Relaxed structures from a DFT study of interstitial H at the 1/2⟨110⟩ 60° dislocation in Rh (Fm-3m)

They can include metastable forms and reference structures, such as a clean host or a free molecule. Learned potentials proposed many of the starting structures, and made any amorphous part.

The defect in the dipole's cell (HRh630), relaxed in PBEsol with the first 411 atoms held:
631
Lattice="40.6923 0 -0.6684 1.2043 26.2167 0.6924 0 0 8.0214" pbc="T T T"
Rh 39.639 9.877 -0.299
Rh 38.204 7.618 -0.202
Rh 35.098 9.699 -0.171
Rh 36.579 11.949 -0.233
Rh 33.527 14.043 -0.163
Rh 33.828 0.95 -0.06
Rh 30.61 3.037 -0.112
Rh 35.337 3.162 -0.056
Rh 27.461 5.187 -0.125
Rh 32.133 5.243 -0.098
Rh 36.815 5.379 -0.078
Rh 24.398 7.395 -0.107
Rh 29.011 7.377 -0.102
Rh 19.806 7.525 -0.113
Rh 33.62 7.463 -0.122
Rh 25.966 9.565 -0.075
Rh 30.534 9.587 -0.102
Rh 21.406 9.667 -0.066
Rh 32.038 11.811 -0.119
Rh 38.6 1.124 0.007
Rh 40.088 3.338 0.003
Rh 2.021 7.829 0.24
Rh 0.868 5.543 0.703
Rh 35.343 20.712 0.672
Rh 36.815 22.917 0.705
Rh 38.303 25.131 0.701
Rh 2.701 1.299 0.774
Rh 40.088 20.876 0.786
Rh 41.566 23.092 0.764
Rh 7.524 1.367 0.937
Rh 4.237 3.482 0.891
Rh 40.325 14.306 0.942
Rh 38.699 18.637 0.91
Rh 12.33 1.321 1.006
Rh 9.119 3.534 1.036
Rh 40.47 7.722 1.049
Rh 38.845 12.043 1.031
Rh 37.264 16.377 1.008
Rh 13.991 3.427 1.091
Rh 5.761 5.64 1.101
Rh 37.373 9.78 1.11
Rh 35.793 14.118 1.095
Rh 34.191 18.426 1.138
Rh 29.797 5.202 1.227
Rh 34.471 5.305 1.249
Rh 15.682 5.508 1.171
Rh 10.679 5.668 1.161
Rh 22.096 7.448 1.227
Rh 26.704 7.371 1.234
Rh 31.317 7.41 1.23
Rh 35.918 7.533 1.186
Rh 17.535 7.624 1.223
Rh 13.092 7.872 1.235
Rh 32.817 9.634 1.207
Rh 34.31 11.87 1.167
Rh 36.211 1.033 1.312
Rh 32.972 3.09 1.255
Rh 37.709 3.246 1.306
Rh 39.172 5.462 1.281
Rh 8.712 7.89 1.279
Rh 23.683 9.601 1.267
Rh 28.251 9.561 1.252
Rh 19.139 9.757 1.275
Rh 14.644 9.988 1.295
Rh 10.167 10.113 1.344
Rh 29.769 11.771 1.255
Rh 16.198 12.118 1.341
Rh 4.257 7.856 1.431
Rh 5.706 10.07 1.444
Rh 7.198 12.293 1.428
Rh 11.697 12.292 1.371
Rh 13.247 14.443 1.402
Rh 8.709 14.504 1.432
Rh 2.382 25.305 1.436
Rh 2.685 12.212 1.54
Rh 4.172 14.444 1.496
Rh 1.112 16.556 1.548
Rh 5.676 16.668 1.478
Rh 10.244 16.691 1.451
Rh 2.59 18.792 1.498
Rh 7.199 18.879 1.478
Rh 11.812 18.861 1.483
Rh 4.077 21.012 1.474
Rh 8.749 21.069 1.501
Rh 5.6 23.218 1.488
Rh 7.151 25.407 1.544
Rh 1.209 9.975 1.613
Rh 10.326 23.24 1.551
Rh 11.919 25.398 1.622
Rh 35.906 25.035 1.999
Rh 0.304 1.219 2.051
Rh 1.797 3.434 2.077
Rh 37.731 20.793 2.1
Rh 39.194 23.009 2.075
Rh 40.692 25.222 2.07
Rh 5.11 1.342 2.204
Rh 40.986 18.722 2.196
Rh 9.931 1.367 2.315
Rh 6.673 3.512 2.323
Rh 3.327 5.594 2.303
Rh 41.111 12.137 2.288
Rh 39.531 16.474 2.272
Rh 36.434 18.532 2.334
Rh 11.568 3.517 2.406
Rh 39.639 9.877 2.374
Rh 36.579 11.949 2.441
Rh 38.059 14.212 2.351
Rh 35.003 16.28 2.438
Rh 27.461 5.187 2.549
Rh 18.073 5.403 2.511
Rh 13.223 5.612 2.504
Rh 8.193 5.663 2.482
Rh 38.204 7.618 2.472
Rh 35.098 9.699 2.502
Rh 33.527 14.043 2.511
Rh 33.828 0.95 2.613
Rh 30.61 3.037 2.562
Rh 35.337 3.162 2.617
Rh 32.133 5.243 2.576
Rh 36.815 5.379 2.596
Rh 24.398 7.395 2.567
Rh 29.011 7.377 2.572
Rh 19.806 7.525 2.561
Rh 33.62 7.463 2.552
Rh 15.296 7.746 2.563
Rh 10.905 7.923 2.589
Rh 25.966 9.565 2.599
Rh 30.534 9.587 2.572
Rh 21.406 9.667 2.608
Rh 16.886 9.868 2.619
Rh 32.038 11.811 2.554
Rh 38.6 1.124 2.681
Rh 40.088 3.338 2.677
Rh 6.492 7.859 2.666
Rh 7.936 10.096 2.723
Rh 12.404 10.082 2.652
Rh 18.446 12.002 2.666
Rh 13.949 12.223 2.691
Rh 9.446 12.31 2.731
Rh 15.511 14.36 2.73
Rh 4.946 12.263 2.812
Rh 6.442 14.485 2.795
Rh 10.978 14.492 2.751
Rh 3.393 16.621 2.843
Rh 7.96 16.694 2.798
Rh 12.528 16.655 2.783
Rh 4.893 18.845 2.82
Rh 9.506 18.885 2.816
Rh 1.739 20.95 2.801
Rh 6.413 21.054 2.822
Rh 3.238 23.165 2.794
Rh 4.764 25.371 2.82
Rh 2.021 7.829 2.913
Rh 3.464 10.04 2.855
Rh 1.901 14.385 2.884
Rh 11.086 21.055 2.852
Rh 7.963 23.243 2.859
Rh 12.687 23.206 2.908
Rh 9.538 25.418 2.928
Rh 35.343 20.712 3.346
Rh 2.701 1.299 3.447
Rh 0.868 5.543 3.376
Rh 36.815 22.917 3.379
Rh 41.566 23.092 3.438
Rh 38.303 25.131 3.375
Rh 40.088 20.876 3.459
Rh 7.524 1.367 3.611
Rh 4.237 3.482 3.565
Rh 40.325 14.306 3.616
Rh 38.699 18.637 3.584
Rh 12.33 1.321 3.679
Rh 9.119 3.534 3.71
Rh 40.47 7.722 3.722
Rh 38.845 12.043 3.705
Rh 37.264 16.377 3.682
Rh 13.991 3.427 3.765
Rh 15.682 5.508 3.845
Rh 5.761 5.64 3.775
Rh 10.679 5.668 3.835
Rh 37.373 9.78 3.784
Rh 34.31 11.87 3.84
Rh 35.793 14.118 3.769
Rh 34.191 18.426 3.811
Rh 32.972 3.09 3.929
Rh 29.797 5.202 3.901
Rh 34.471 5.305 3.923
Rh 22.096 7.448 3.901
Rh 26.704 7.371 3.908
Rh 31.317 7.41 3.904
Rh 35.918 7.533 3.86
Rh 17.535 7.624 3.897
Rh 13.092 7.872 3.909
Rh 23.683 9.601 3.941
Rh 28.251 9.561 3.926
Rh 32.817 9.634 3.881
Rh 19.139 9.757 3.949
Rh 29.769 11.771 3.929
Rh 36.211 1.033 3.985
Rh 37.709 3.246 3.98
Rh 39.172 5.462 3.955
Rh 8.712 7.89 3.953
Rh 14.644 9.988 3.969
Rh 10.167 10.113 4.018
Rh 16.198 12.118 4.015
Rh 11.697 12.292 4.044
Rh 4.257 7.856 4.105
Rh 5.706 10.07 4.117
Rh 7.198 12.293 4.102
Rh 13.247 14.443 4.076
Rh 8.709 14.504 4.106
Rh 10.244 16.691 4.125
Rh 4.077 21.012 4.148
Rh 2.382 25.305 4.11
Rh 2.685 12.212 4.213
Rh 4.172 14.444 4.17
Rh 1.112 16.556 4.222
Rh 5.676 16.668 4.152
Rh 2.59 18.792 4.172
Rh 7.199 18.879 4.152
Rh 11.812 18.861 4.156
Rh 8.749 21.069 4.175
Rh 5.6 23.218 4.161
Rh 10.326 23.24 4.225
Rh 7.151 25.407 4.217
Rh 1.209 9.975 4.286
Rh 11.919 25.398 4.295
Rh 0.304 1.219 4.725
Rh 39.194 23.009 4.749
Rh 35.906 25.035 4.672
Rh 40.692 25.222 4.744
Rh 1.797 3.434 4.751
Rh 37.731 20.793 4.774
Rh 5.11 1.342 4.877
Rh 39.531 16.474 4.946
Rh 40.986 18.722 4.87
Rh 9.931 1.367 4.989
Rh 6.672 3.512 4.996
Rh 3.327 5.594 4.977
Rh 39.639 9.877 5.048
Rh 41.111 12.137 4.962
Rh 38.059 14.212 5.025
Rh 36.434 18.532 5.008
Rh 11.568 3.517 5.079
Rh 38.204 7.618 5.146
Rh 36.579 11.949 5.114
Rh 35.003 16.28 5.112
Rh 30.61 3.037 5.236
Rh 27.461 5.187 5.223
Rh 32.133 5.243 5.25
Rh 18.073 5.403 5.184
Rh 13.223 5.612 5.177
Rh 8.193 5.663 5.156
Rh 24.398 7.395 5.241
Rh 29.011 7.377 5.246
Rh 19.806 7.525 5.234
Rh 33.62 7.463 5.226
Rh 15.296 7.746 5.237
Rh 30.534 9.587 5.246
Rh 35.098 9.699 5.176
Rh 32.038 11.811 5.228
Rh 33.527 14.043 5.185
Rh 33.828 0.95 5.287
Rh 35.337 3.162 5.291
Rh 40.088 3.338 5.35
Rh 36.815 5.379 5.27
Rh 6.492 7.859 5.34
Rh 10.905 7.923 5.263
Rh 25.966 9.565 5.272
Rh 21.406 9.667 5.282
Rh 16.886 9.868 5.293
Rh 12.404 10.082 5.325
Rh 18.446 12.002 5.34
Rh 38.6 1.124 5.354
Rh 7.936 10.096 5.397
Rh 13.949 12.223 5.365
Rh 9.446 12.31 5.404
Rh 15.511 14.36 5.403
Rh 10.978 14.492 5.425
Rh 3.464 10.04 5.529
Rh 4.946 12.263 5.486
Rh 6.442 14.485 5.469
Rh 3.393 16.621 5.517
Rh 7.96 16.694 5.472
Rh 12.528 16.655 5.456
Rh 4.893 18.845 5.494
Rh 9.506 18.885 5.49
Rh 1.739 20.95 5.475
Rh 6.413 21.054 5.496
Rh 11.086 21.055 5.526
Rh 3.238 23.165 5.468
Rh 7.963 23.243 5.533
Rh 4.764 25.371 5.494
Rh 2.021 7.829 5.587
Rh 1.901 14.385 5.557
Rh 12.687 23.206 5.582
Rh 9.538 25.418 5.602
Rh 0.868 5.543 6.05
Rh 35.343 20.712 6.02
Rh 38.303 25.131 6.049
Rh 2.701 1.299 6.121
Rh 40.088 20.876 6.133
Rh 36.815 22.917 6.052
Rh 41.566 23.092 6.112
Rh 4.237 3.482 6.239
Rh 7.524 1.367 6.284
Rh 40.325 14.306 6.29
Rh 38.699 18.637 6.258
Rh 12.33 1.321 6.353
Rh 13.991 3.427 6.438
Rh 9.119 3.534 6.383
Rh 5.761 5.64 6.449
Rh 40.47 7.722 6.396
Rh 38.845 12.043 6.378
Rh 35.793 14.118 6.442
Rh 37.264 16.377 6.356
Rh 15.682 5.508 6.518
Rh 10.679 5.668 6.509
Rh 35.918 7.533 6.533
Rh 37.373 9.78 6.457
Rh 34.31 11.87 6.514
Rh 34.191 18.426 6.485
Rh 32.972 3.09 6.603
Rh 29.797 5.202 6.575
Rh 34.471 5.305 6.596
Rh 39.172 5.462 6.629
Rh 22.096 7.448 6.574
Rh 26.704 7.371 6.581
Rh 31.317 7.41 6.577
Rh 17.535 7.624 6.571
Rh 8.712 7.89 6.627
Rh 13.092 7.872 6.583
Rh 23.683 9.601 6.614
Rh 28.251 9.561 6.599
Rh 32.817 9.634 6.554
Rh 19.139 9.757 6.622
Rh 14.644 9.988 6.643
Rh 29.769 11.771 6.602
Rh 36.211 1.033 6.659
Rh 37.709 3.246 6.654
Rh 10.167 10.113 6.691
Rh 16.198 12.118 6.689
Rh 11.697 12.292 6.718
Rh 4.257 7.856 6.778
Rh 5.706 10.071 6.791
Rh 7.198 12.293 6.775
Rh 4.172 14.444 6.843
Rh 13.247 14.443 6.75
Rh 8.709 14.504 6.78
Rh 5.676 16.668 6.826
Rh 10.244 16.691 6.799
Rh 2.59 18.792 6.846
Rh 7.199 18.879 6.826
Rh 11.812 18.861 6.83
Rh 4.077 21.012 6.821
Rh 8.749 21.069 6.848
Rh 5.6 23.218 6.835
Rh 2.382 25.305 6.784
Rh 2.685 12.212 6.887
Rh 1.112 16.556 6.895
Rh 10.326 23.24 6.898
Rh 7.151 25.407 6.891
Rh 1.209 9.975 6.96
Rh 11.919 25.398 6.969
Rh 35.906 25.035 7.346
Rh 0.304 1.219 7.398
Rh 1.797 3.434 7.424
Rh 37.731 20.793 7.447
Rh 39.194 23.009 7.422
Rh 40.692 25.222 7.417
Rh 40.986 18.722 7.544
Rh 5.11 1.342 7.551
Rh 41.111 12.137 7.635
Rh 39.531 16.474 7.62
Rh 9.931 1.367 7.662
Rh 6.672 3.512 7.67
Rh 3.327 5.594 7.651
Rh 38.059 14.212 7.698
Rh 36.434 18.532 7.681
Rh 11.568 3.517 7.753
Rh 8.193 5.663 7.829
Rh 35.003 16.28 7.785
Rh 18.073 5.403 7.858
Rh 13.223 5.612 7.851
Rh 15.296 7.746 7.911
Rh 10.905 7.924 7.936
Rh 6.492 7.859 8.014
Rh 16.886 9.868 7.967
Rh 12.404 10.082 7.999
Rh 18.446 12.002 8.014
Rh 13.949 12.223 8.038
Rh 7.936 10.096 8.07
Rh 9.446 12.31 8.078
Rh 15.511 14.36 8.078
Rh 6.442 14.485 8.143
Rh 10.978 14.492 8.1
Rh 7.96 16.694 8.146
Rh 12.528 16.655 8.131
Rh 1.739 20.95 8.149
Rh 3.238 23.165 8.142
Rh 3.464 10.04 8.202
Rh 4.946 12.263 8.16
Rh 1.901 14.385 8.232
Rh 3.393 16.621 8.191
Rh 4.893 18.845 8.168
Rh 9.506 18.885 8.164
Rh 6.413 21.054 8.171
Rh 11.086 21.055 8.2
Rh 7.963 23.243 8.207
Rh 4.764 25.371 8.168
Rh 12.687 23.206 8.256
Rh 9.538 25.418 8.276
Rh 19.522 1.011 -0.282
Rh 29.06 0.85 -0.167
Rh 24.291 0.857 -0.244
Rh 25.885 3.016 -0.175
Rh 21.156 3.115 -0.21
Rh 22.784 5.244 -0.15
Rh 27.503 11.75 -0.056
Rh 29.014 13.962 -0.052
Rh 22.964 11.812 -0.027
Rh 24.514 13.959 0.005
Rh 26.046 16.137 0.032
Rh 23.123 18.372 0.142
Rh 27.5 18.366 0.096
Rh 25.55 20.58 0.225
Rh 30.455 20.615 0.278
Rh 27.1 22.721 0.343
Rh 22.21 22.832 0.293
Rh 23.88 24.931 0.371
Rh 28.69 24.89 0.442
Rh 31.978 22.774 0.487
Rh 33.511 24.956 0.603
Rh 17.129 1.119 1.041
Rh 26.673 0.838 1.123
Rh 21.911 0.916 1.071
Rh 23.523 3.049 1.142
Rh 18.78 3.207 1.115
Rh 31.447 0.885 1.229
Rh 28.247 3.013 1.191
Rh 25.124 5.201 1.197
Rh 20.435 5.313 1.179
Rh 31.266 13.992 1.238
Rh 32.747 16.214 1.195
Rh 25.234 11.761 1.298
Rh 20.7 11.895 1.32
Rh 26.766 13.943 1.319
Rh 28.275 16.159 1.326
Rh 22.262 14.031 1.359
Rh 17.765 14.255 1.383
Rh 23.809 16.165 1.399
Rh 19.325 16.389 1.43
Rh 14.805 16.589 1.442
Rh 29.72 18.395 1.382
Rh 25.307 18.323 1.46
Rh 20.917 18.512 1.486
Rh 16.405 18.732 1.489
Rh 22.987 20.641 1.545
Rh 18.128 20.854 1.54
Rh 13.424 21.012 1.527
Rh 28.029 20.592 1.57
Rh 24.642 22.731 1.647
Rh 19.81 22.947 1.609
Rh 15.051 23.141 1.587
Rh 32.89 20.661 1.75
Rh 29.545 22.746 1.73
Rh 26.282 24.887 1.738
Rh 21.474 25.034 1.687
Rh 16.685 25.249 1.659
Rh 31.103 24.914 1.848
Rh 34.416 22.822 1.972
Rh 24.291 0.857 2.429
Rh 19.522 1.011 2.391
Rh 14.731 1.228 2.363
Rh 16.391 3.314 2.441
Rh 29.06 0.85 2.507
Rh 25.885 3.016 2.499
Rh 21.156 3.115 2.464
Rh 22.784 5.244 2.524
Rh 27.503 11.75 2.618
Rh 22.964 11.812 2.647
Rh 29.014 13.961 2.622
Rh 30.506 16.184 2.606
Rh 31.955 18.399 2.618
Rh 24.515 13.959 2.679
Rh 20.013 14.139 2.709
Rh 26.046 16.137 2.706
Rh 21.567 16.266 2.754
Rh 17.072 16.499 2.775
Rh 23.122 18.374 2.811
Rh 27.5 18.366 2.77
Rh 18.676 18.632 2.826
Rh 14.114 18.808 2.824
Rh 25.549 20.577 2.877
Rh 20.509 20.751 2.877
Rh 15.769 20.943 2.871
Rh 17.425 23.052 2.935
Rh 30.457 20.615 2.95
Rh 27.101 22.719 3.017
Rh 22.21 22.833 2.952
Rh 23.878 24.932 3.047
Rh 19.076 25.143 3.009
Rh 14.299 25.339 2.98
Rh 28.69 24.89 3.115
Rh 31.979 22.774 3.16
Rh 33.511 24.957 3.276
Rh 21.91 0.917 3.744
Rh 17.129 1.119 3.715
Rh 26.673 0.838 3.796
Rh 23.523 3.049 3.816
Rh 18.78 3.207 3.789
Rh 31.448 0.886 3.903
Rh 28.247 3.014 3.864
Rh 25.124 5.201 3.871
Rh 20.436 5.313 3.853
Rh 31.266 13.992 3.911
Rh 32.747 16.214 3.869
Rh 25.234 11.762 3.972
Rh 20.7 11.896 3.993
Rh 26.766 13.943 3.993
Rh 22.262 14.031 4.033
Rh 28.276 16.157 4
Rh 17.765 14.254 4.057
Rh 23.808 16.167 4.071
Rh 19.325 16.389 4.104
Rh 14.805 16.589 4.116
Rh 25.305 18.326 4.132
Rh 29.721 18.394 4.056
Rh 20.919 18.516 4.16
Rh 16.404 18.731 4.163
Rh 22.921 20.617 4.197
Rh 28.039 20.592 4.242
Rh 18.126 20.854 4.212
Rh 13.425 21.012 4.201
Rh 24.662 22.749 4.303
Rh 19.812 22.947 4.282
Rh 15.051 23.141 4.26
Rh 16.685 25.249 4.332
Rh 32.887 20.661 4.423
Rh 29.551 22.747 4.403
Rh 26.284 24.888 4.413
Rh 21.475 25.032 4.359
Rh 31.106 24.916 4.522
Rh 34.415 22.821 4.646
Rh 14.731 1.228 5.037
Rh 24.291 0.858 5.103
Rh 19.522 1.01 5.065
Rh 21.157 3.115 5.138
Rh 16.392 3.314 5.115
Rh 29.061 0.851 5.181
Rh 25.885 3.016 5.173
Rh 22.784 5.244 5.197
Rh 22.964 11.812 5.321
Rh 27.503 11.75 5.291
Rh 29.015 13.962 5.296
Rh 30.506 16.184 5.28
Rh 31.956 18.398 5.292
Rh 24.514 13.961 5.353
Rh 20.013 14.139 5.383
Rh 26.046 16.139 5.379
Rh 21.566 16.265 5.428
Rh 17.072 16.499 5.449
Rh 27.502 18.365 5.443
Rh 23.123 18.366 5.487
Rh 18.676 18.632 5.5
Rh 14.113 18.808 5.497
Rh 15.771 20.943 5.545
Rh 25.619 20.56 5.559
Rh 30.459 20.615 5.625
Rh 20.489 20.748 5.553
H 23.955 21.462 5.586
Rh 22.193 22.841 5.634
Rh 17.425 23.052 5.609
Rh 27.126 22.731 5.693
Rh 23.879 24.938 5.72
Rh 19.076 25.143 5.683
Rh 14.299 25.339 5.653
Rh 31.979 22.775 5.834
Rh 28.696 24.895 5.789
Rh 33.512 24.957 5.95
Rh 21.91 0.917 6.419
Rh 17.129 1.119 6.388
Rh 26.673 0.838 6.471
Rh 23.523 3.049 6.49
Rh 28.247 3.014 6.538
Rh 18.78 3.207 6.462
Rh 25.124 5.201 6.545
Rh 20.435 5.313 6.526
Rh 32.747 16.214 6.543
Rh 31.448 0.885 6.577
Rh 25.234 11.762 6.646
Rh 31.266 13.992 6.585
Rh 20.7 11.896 6.667
Rh 26.766 13.943 6.667
Rh 22.262 14.031 6.707
Rh 17.765 14.254 6.731
Rh 23.808 16.166 6.747
Rh 28.275 16.158 6.674
Rh 29.721 18.394 6.73
Rh 19.325 16.389 6.778
Rh 14.805 16.589 6.79
Rh 25.305 18.326 6.811
Rh 20.919 18.516 6.834
Rh 16.404 18.731 6.837
Rh 22.918 20.62 6.914
Rh 28.036 20.593 6.919
Rh 18.125 20.854 6.889
Rh 13.425 21.011 6.874
Rh 15.051 23.142 6.934
Rh 24.657 22.75 7.013
Rh 19.81 22.947 6.958
Rh 21.476 25.03 7.036
Rh 16.685 25.249 7.006
Rh 32.887 20.661 7.097
Rh 29.548 22.747 7.079
Rh 26.284 24.888 7.084
Rh 31.104 24.915 7.196
Rh 34.415 22.821 7.32
Rh 14.731 1.228 7.71
Rh 16.391 3.314 7.789
Rh 30.506 16.184 7.954
Rh 31.955 18.398 7.966
Rh 20.013 14.139 8.056
Rh 21.567 16.266 8.103
Rh 17.072 16.499 8.123
Rh 18.676 18.632 8.174
Rh 14.114 18.808 8.171
Rh 20.508 20.751 8.23
Rh 15.769 20.943 8.219
Rh 17.425 23.052 8.283
Rh 14.299 25.339 8.327
Rh 19.076 25.143 8.357
